Relaxed structures: CdS0.625Se0.375/InP on InP(110)

Each layer is strained to the substrate's lattice, and an alloy is one quasirandom cell.

A superlattice of the two layers (Cd32In32P32S20Se12), relaxed in r2SCAN:
128
Lattice="8.3226 0 0 0 11.77 0 0 0 33.7107" pbc="T T T"
Cd 4.161 5.814 0.907
Cd 4.093 0.049 1.032
Cd 0.061 0.058 1.003
S 2.068 4.324 1.046
S 6.254 4.324 1.033
Cd 0.001 5.87 1.007
S 2.071 10.232 1.039
Se 6.245 10.249 1.085
Cd 6.241 2.814 3.094
Cd 2.023 8.754 3.117
S 0.023 1.405 3.167
S 4.134 1.405 3.196
Cd 2.077 2.896 3.173
S 0.029 7.188 3.201
Se 4.136 7.193 3.157
Cd 6.303 8.666 3.204
Cd 4.155 0.042 5.343
Cd 0.003 0.076 5.326
S 2.048 4.254 5.321
Se 6.274 4.256 5.304
Cd 4.1 5.722 5.323
Se 2.063 10.22 5.305
Se 6.257 10.231 5.316
Cd 0.062 5.836 5.352
S 0.021 1.398 7.487
S 4.138 1.398 7.494
Cd 6.244 2.816 7.509
Cd 2.076 2.885 7.46
S 0.025 7.205 7.493
Se 4.14 7.215 7.478
Cd 6.305 8.704 7.455
Cd 2.021 8.774 7.508
S 2.055 4.269 9.59
S 6.273 4.273 9.582
Cd 4.163 5.669 9.6
Cd 0.005 5.775 9.602
S 2.064 10.226 9.582
Se 6.254 10.221 9.601
Cd 4.101 11.736 9.602
Cd 0.056 11.764 9.601
Cd 6.245 2.813 11.648
Cd 2.021 8.764 11.647
S 0.024 1.402 11.712
S 4.137 1.401 11.708
Cd 2.076 2.891 11.722
S 0.027 7.194 11.719
Se 4.139 7.203 11.731
Cd 6.306 8.688 11.737
Se 2.062 10.218 13.838
Cd 4.159 0.026 13.85
Cd 0.002 0.069 13.869
S 2.047 4.244 13.871
Se 6.277 4.241 13.859
Cd 4.105 5.703 13.887
Cd 0.059 5.828 13.869
Se 6.261 10.224 13.866
S 0.011 1.417 16.042
S 4.15 1.41 16.011
S 0.01 7.254 16.002
Se 4.156 7.284 16.004
Cd 6.24 2.906 16.142
Cd 2.081 2.953 16.079
Cd 6.313 8.838 16.114
Cd 2.014 8.856 16.105
In 4.159 0.02 18.147
P 2.077 4.457 18.101
P 6.248 4.461 18.12
P 2.073 10.37 18.109
P 6.251 10.372 18.104
In 0.003 0.035 18.18
In 0.004 5.895 18.164
In 4.16 5.87 18.227
P 4.163 1.565 20.174
P 8.322 1.57 20.202
In 2.08 3.034 20.197
In 6.244 3.04 20.214
P -0.001 7.457 20.172
P 4.163 7.46 20.202
In 2.08 8.93 20.195
In 6.243 8.935 20.192
In 0.001 0.087 22.275
In 4.161 0.093 22.262
P 2.082 4.509 22.276
P 6.241 4.512 22.29
In 0.001 5.981 22.26
In 4.161 5.983 22.281
P 2.082 10.389 22.284
P 6.241 10.39 22.281
P 0.001 1.566 24.35
P 4.161 1.565 24.345
P 0.001 7.447 24.347
In 2.08 3.037 24.354
In 6.242 3.034 24.363
P 4.161 7.451 24.357
In 2.08 8.92 24.364
In 6.243 8.917 24.357
In 0 0.095 26.428
In 4.161 0.094 26.428
P 2.08 4.503 26.437
P 6.243 4.504 26.443
In 0 5.976 26.429
In 4.161 5.971 26.428
P 2.08 10.394 26.441
P 6.243 10.396 26.429
P 4.162 1.557 28.515
P 8.321 1.558 28.511
In 2.08 3.027 28.515
In 6.242 3.031 28.522
P 8.321 7.449 28.509
P 4.162 7.454 28.494
In 2.079 8.921 28.519
In 6.243 8.925 28.505
In 0.001 0.093 30.598
In 4.16 0.098 30.61
P 2.082 4.516 30.586
P 6.24 4.513 30.599
In 0.001 5.982 30.595
In 4.159 5.987 30.57
P 2.081 10.392 30.605
P 6.241 10.393 30.591
In 2.078 2.97 32.598
In 6.243 2.953 32.605
In 2.076 8.839 32.615
In 6.244 8.815 32.578
P 0.007 1.537 32.679
P 4.153 1.536 32.702
P 0.005 7.394 32.703
P 4.155 7.402 32.667
